Relaxed structures: In0.6875Ga0.3125As/AlAs0.25Sb0.75 on In0.625Al0.375As(001)

Each layer is strained to the substrate's lattice, and an alloy is one quasirandom cell.

A superlattice of the two layers (Al24As30Ga6In18Sb18), relaxed in r2SCAN:
96
Lattice="8.3835 0 0 0 8.3835 0 0 0 36.3479" pbc="T T T"
In 0.039 4.117 0.589
Ga 4.187 0.006 0.746
In 0.006 0.06 0.704
In 4.156 4.201 0.682
As 6.314 4.167 2.142
As 2.196 0.012 2.191
As 6.19 0.025 2.167
As 2.071 4.178 2.224
In 6.275 6.269 3.683
In 2.138 2.098 3.787
In 6.248 2.116 3.76
In 2.118 6.285 3.753
As 8.36 6.294 5.238
As 8.378 2.09 5.279
As 4.227 6.181 5.315
As 4.201 2.205 5.396
Ga 4.216 4.224 6.814
In 8.361 4.211 6.816
In 4.217 8.357 6.787
In 8.353 8.365 6.807
As 2.205 4.292 8.239
As 6.178 4.194 8.325
As 2.1 8.287 8.301
As 6.278 0.001 8.388
In 2.13 2.108 9.709
Ga 6.242 2.099 9.71
Ga 2.137 6.282 9.696
Ga 6.252 6.285 9.7
As -0.001 6.255 10.984
As 8.275 2.127 11.08
As 4.199 6.363 11.11
As 4.29 2.013 11.203
In 4.231 4.214 12.637
In 8.341 4.222 12.633
Ga 4.219 8.357 12.583
In 8.364 8.354 12.556
As 2.193 8.371 13.991
As 2.095 4.197 14.127
As 6.196 8.346 14.052
As 6.285 4.216 14.242
In 2.116 2.056 15.604
In 2.131 6.321 15.634
In 6.266 2.026 15.67
In 6.254 6.349 15.742
As 0.028 2.045 17.196
As 4.16 2.059 17.244
As 0.04 6.336 17.218
As 4.151 6.323 17.313
Al 0.016 4.189 18.458
Al 4.174 4.166 18.548
Al 0.101 0.002 18.602
Al 4.081 0.029 18.659
As 2.066 0.025 20.108
Sb 6.307 0.015 20.095
Sb 2.061 4.177 20.099
Sb 6.32 4.169 20.069
Al 2.081 6.396 21.543
Al 1.993 2.001 21.608
Al 6.294 6.281 21.631
Al 6.405 2.094 21.691
As 0.027 2.077 23.125
Sb 4.178 2.082 23.107
Sb 0.02 6.298 23.186
Sb 4.165 6.3 23.168
Al 0.001 0.129 24.639
Al 0.017 4.056 24.617
Al 4.194 0.033 24.731
Al 4.177 4.159 24.707
Sb 2.071 0.067 26.265
Sb 6.315 0.067 26.267
Sb 2.072 4.121 26.259
Sb 6.312 4.126 26.257
Al 2.076 6.282 27.73
Al 6.308 6.296 27.753
Al 2.091 2.098 27.943
Al 6.291 2.086 27.96
As 0.015 2.087 29.323
As 4.175 2.079 29.305
Sb 0.015 6.295 29.336
Sb 4.178 6.302 29.314
Al 4.187 4.065 30.75
Al 0.093 0.112 30.805
Al 4.093 0.127 30.816
Al 0.005 4.079 30.772
As 2.083 0.083 32.272
Sb 6.294 0.066 32.287
Sb 2.105 4.15 32.349
Sb 6.28 4.125 32.348
Al 2.116 6.442 33.697
Al 6.259 6.316 33.806
Al 2.016 1.979 33.869
Al 6.386 2.062 33.987
As 0.042 2.046 35.334
Sb 0.028 6.325 35.278
Sb 4.168 1.986 35.411
Sb 4.157 6.41 35.376
